Relaxed structures: CaRhNiSi2

In CaRhNiSi2, every Si atom was replaced by Ge, Sn or Pb. Each began in the structure of CaRhNiSi2, and the atoms and the lattice relaxed within its symmetry.

CaRhNiSi2 (I-4m2), relaxed in LDA (VASP):
{"group": "I-4m2", "cell": {"a": 3.927, "c": 9.885}, "sites": [["Ca", "2a", 0, 0, 0], ["Ni", "2c", 0, 0.5, 0.25], ["Rh", "2d", 0, 0.5, 0.75], ["Si", "4e", 0, 0, 0.376]]}

CaRhNiSi2 (I-4m2), relaxed in SOGGA (VASP):
{"group": "I-4m2", "cell": {"a": 3.943, "c": 9.946}, "sites": [["Ca", "2a", 0, 0, 0], ["Ni", "2c", 0, 0.5, 0.25], ["Rh", "2d", 0, 0.5, 0.75], ["Si", "4e", 0, 0, 0.376]]}

CaRhNiSi2 (I-4m2), relaxed in HISS (our DFT code):
{"group": "I-4m2", "cell": {"a": 3.96, "c": 9.924}, "sites": [["Ca", "2a", 0, 0, 0], ["Ni", "2c", 0, 0.5, 0.25], ["Rh", "2d", 0, 0.5, 0.75], ["Si", "4e", 0, 0, 0.3745]]}

CaRhNiGe2 (I-4m2), relaxed in PBEsol (our DFT code):
{"group": "I-4m2", "cell": {"a": 4.021, "c": 10.378}, "sites": [["Ca", "2a", 0, 0, 0], ["Ge", "4e", 0, 0, 0.3758], ["Ni", "2c", 0, 0.5, 0.25], ["Rh", "2d", 0, 0.5, 0.75]]}

CaRhNiGe2 (I-4m2), relaxed in SOGGA (VASP):
{"group": "I-4m2", "cell": {"a": 4.005, "c": 10.37}, "sites": [["Ca", "2a", 0, 0, 0], ["Ge", "4e", 0, 0, 0.3763], ["Ni", "2c", 0, 0.5, 0.25], ["Rh", "2d", 0, 0.5, 0.75]]}

CaRhNiGe2 (I-4m2), relaxed in HSE06 (our DFT code):
{"group": "I-4m2", "cell": {"a": 4.016, "c": 10.54}, "sites": [["Ca", "2a", 0, 0, 0], ["Ge", "4e", 0, 0, 0.3756], ["Ni", "2c", 0, 0.5, 0.25], ["Rh", "2d", 0, 0.5, 0.75]]}

CaRhNiSn2 (I-4m2), relaxed in PBEsol (our DFT code):
{"group": "I-4m2", "cell": {"a": 4.263, "c": 11.293}, "sites": [["Ca", "2a", 0, 0, 0], ["Ni", "2c", 0, 0.5, 0.25], ["Rh", "2d", 0, 0.5, 0.75], ["Sn", "4e", 0, 0, 0.3731]]}

CaRhNiSn2 (I-4m2), relaxed in SOGGA (VASP):
{"group": "I-4m2", "cell": {"a": 4.236, "c": 11.323}, "sites": [["Ca", "2a", 0, 0, 0], ["Ni", "2c", 0, 0.5, 0.25], ["Rh", "2d", 0, 0.5, 0.75], ["Sn", "4e", 0, 0, 0.3738]]}

CaRhNiSn2 (I-4m2), relaxed in HSE06 (our DFT code):
{"group": "I-4m2", "cell": {"a": 4.391, "c": 10.932}, "sites": [["Ca", "2a", 0, 0, 0], ["Ni", "2c", 0, 0.5, 0.25], ["Rh", "2d", 0, 0.5, 0.75], ["Sn", "4e", 0, 0, 0.3679]]}

CaRhNiPb2 (I-4m2), unstable to distortion according to a learned potential, relaxed in PBEsol (our DFT code):
{"group": "I-4m2", "cell": {"a": 4.178, "c": 12.488}, "sites": [["Ca", "2a", 0, 0, 0], ["Ni", "2c", 0, 0.5, 0.25], ["Pb", "4e", 0, 0, 0.3762], ["Rh", "2d", 0, 0.5, 0.75]]}

CaRhNiPb2 (I-4m2), unstable to distortion according to a learned potential, relaxed in LDA (VASP):
{"group": "I-4m2", "cell": {"a": 4.097, "c": 12.535}, "sites": [["Ca", "2a", 0, 0, 0], ["Ni", "2c", 0, 0.5, 0.25], ["Pb", "4e", 0, 0, 0.3763], ["Rh", "2d", 0, 0.5, 0.75]]}

CaRhNiPb2 (I-4m2), unstable to distortion according to a learned potential, relaxed in SOGGA (VASP):
{"group": "I-4m2", "cell": {"a": 4.148, "c": 12.512}, "sites": [["Ca", "2a", 0, 0, 0], ["Ni", "2c", 0, 0.5, 0.25], ["Pb", "4e", 0, 0, 0.3767], ["Rh", "2d", 0, 0.5, 0.75]]}

CaRhNiPb2 (I-4m2), unstable to distortion according to a learned potential, relaxed in HSE06 (our DFT code):
{"group": "I-4m2", "cell": {"a": 4.263, "c": 12.274}, "sites": [["Ca", "2a", 0, 0, 0], ["Ni", "2c", 0, 0.5, 0.25], ["Pb", "4e", 0, 0, 0.374], ["Rh", "2d", 0, 0.5, 0.75]]}

CaRhNiGe2 (I-4m2), held on the lattice of CaRhNiSi2, relaxed in r2SCAN (our DFT code):
{"group": "I-4m2", "cell": {"a": 3.986, "c": 9.972}, "sites": [["Ca", "2a", 0, 0, 0], ["Ge", "4e", 0, 0, 0.3772], ["Ni", "2c", 0, 0.5, 0.25], ["Rh", "2d", 0, 0.5, 0.75]]}

CaRhNiGe2 (I-4m2), held on the lattice of CaRhNiSi2, relaxed in PBEsol (our DFT code):
{"group": "I-4m2", "cell": {"a": 3.957, "c": 9.947}, "sites": [["Ca", "2a", 0, 0, 0], ["Ge", "4e", 0, 0, 0.3781], ["Ni", "2c", 0, 0.5, 0.25], ["Rh", "2d", 0, 0.5, 0.75]]}

CaRhNiGe2 (I-4m2), held on the lattice of CaRhNiSi2, relaxed in SOGGA (VASP):
{"group": "I-4m2", "cell": {"a": 3.943, "c": 9.945}, "sites": [["Ca", "2a", 0, 0, 0], ["Ge", "4e", 0, 0, 0.3784], ["Ni", "2c", 0, 0.5, 0.25], ["Rh", "2d", 0, 0.5, 0.75]]}

CaRhNiGe2 (I-4m2), held on the lattice of CaRhNiSi2, relaxed in HSE06 (our DFT code):
{"group": "I-4m2", "cell": {"a": 3.975, "c": 9.96}, "sites": [["Ca", "2a", 0, 0, 0], ["Ge", "4e", 0, 0, 0.3772], ["Ni", "2c", 0, 0.5, 0.25], ["Rh", "2d", 0, 0.5, 0.75]]}
